Relaxed surfaces of La2Rh4Pb3 (Cmce)

Miller indices refer to the conventional cell with roughly a = 6.3 Å, b = 17.6 Å, c = 7.2 Å. A slab's termination, or an adsorbate's site, needn't be the most stable one. Unless it was free, the lattice is the bulk crystal's, which may come from another functional.

A (110) slab with C added as an adsorbate (1 C, 8 La, 12 Pb and 16 Rh atoms), relaxed in RPBE with the first 25 atoms held:
37
Lattice="7.202 0 0 0 9.4943 0 0 0 26.7156" pbc="T T F"
Rh 4.061 7.878 7.08
Rh 5.649 2.704 7.242
Pb 5.403 5.457 7.152
La 6.531 8.78 7.272
Pb 1.903 6.054 7.385
Pb 3.517 1.02 7.686
La 0.615 2.821 8.239
Rh 3.271 3.746 8.611
Rh 1.68 8.702 8.657
Rh 6.953 6.754 9.469
Rh 5.281 1.739 9.832
La 4.192 7.703 10.002
Pb 5.401 4.486 10.39
Pb 1.775 5.02 10.623
Pb 7.177 9.476 10.702
La 2.98 1.786 11.267
Rh 0.259 2.796 11.644
Rh 1.779 7.608 11.572
Rh 5.38 0.815 12.643
Rh 3.86 5.627 12.571
La 6.581 6.637 12.948
Pb 3.576 8.442 13.514
Pb 5.376 3.402 13.592
Pb 1.8 3.937 13.825
La 0.591 0.72 14.214
Rh 1.731 6.642 14.439
Rh 3.287 1.689 14.849
Rh 7.007 4.715 15.62
Rh 5.297 9.242 15.596
C 0.21 6.645 15.75
La 4.356 5.975 15.881
Rh 0.577 1.303 16.793
Pb 5.337 2.596 16.887
La 2.979 9.363 17.03
Rh 1.578 6.332 17.116
Pb 2.035 3.574 17.387
Pb 6.811 8.286 17.746

A (110) slab with C added as an adsorbate (1 C, 8 La, 12 Pb and 16 Rh atoms), relaxed in RPBE with the first 25 atoms held:
37
Lattice="7.202 0 0 0 9.4943 0 0 0 26.7156" pbc="T T F"
Rh 4.061 7.878 7.08
Rh 5.649 2.704 7.242
Pb 5.403 5.457 7.152
La 6.531 8.78 7.272
Pb 1.903 6.054 7.385
Pb 3.517 1.02 7.686
La 0.615 2.821 8.239
Rh 3.271 3.746 8.611
Rh 1.68 8.702 8.657
Rh 6.953 6.754 9.469
Rh 5.281 1.739 9.832
La 4.192 7.703 10.002
Pb 5.401 4.486 10.39
Pb 1.775 5.02 10.623
Pb 7.177 9.476 10.702
La 2.98 1.786 11.267
Rh 0.259 2.796 11.644
Rh 1.779 7.608 11.572
Rh 5.38 0.815 12.643
Rh 3.86 5.627 12.571
La 6.581 6.637 12.948
Pb 3.576 8.442 13.514
Pb 5.376 3.402 13.592
Pb 1.8 3.937 13.825
La 0.591 0.72 14.214
Rh 1.66 6.679 14.358
Rh 3.365 1.781 15.074
Rh 5.338 9.251 15.545
Rh 6.935 4.77 15.648
La 4.341 5.562 15.902
C 2.116 1.315 16.386
Pb 7.193 7.52 16.589
Pb 5.514 2.473 17.02
Rh 2.271 6.09 17.033
Rh 0.502 0.76 17.114
La 3.433 8.828 17.291
Pb 1.475 3.502 17.619

A (110) slab (8 La, 12 Pb and 16 Rh atoms), relaxed in RPBE with the first 25 atoms held:
36
Lattice="7.202 0 0 0 9.4943 0 0 0 26.7156" pbc="T T F"
Rh 4.061 7.878 7.08
Rh 5.649 2.704 7.242
Pb 5.403 5.457 7.152
La 6.531 8.78 7.272
Pb 1.903 6.054 7.385
Pb 3.517 1.02 7.686
La 0.615 2.821 8.239
Rh 3.271 3.746 8.611
Rh 1.68 8.702 8.657
Rh 6.953 6.754 9.469
Rh 5.281 1.739 9.832
La 4.192 7.703 10.002
Pb 5.401 4.486 10.39
Pb 1.775 5.02 10.623
Pb 7.177 9.476 10.702
La 2.98 1.786 11.267
Rh 0.259 2.796 11.644
Rh 1.779 7.608 11.572
Rh 5.38 0.815 12.643
Rh 3.86 5.627 12.571
La 6.581 6.637 12.948
Pb 3.576 8.442 13.514
Pb 5.376 3.402 13.592
Pb 1.8 3.937 13.825
La 0.591 0.72 14.214
Rh 1.683 6.682 14.384
Rh 3.36 1.674 14.757
Rh 6.87 4.676 15.603
Rh 5.277 9.224 15.561
La 4.209 5.59 15.981
Pb 7.108 7.399 16.516
Pb 5.511 2.371 16.833
La 2.921 9.127 16.941
Rh 2.037 5.715 16.976
Rh 0.459 0.539 17.139
Pb 1.801 2.959 17.055
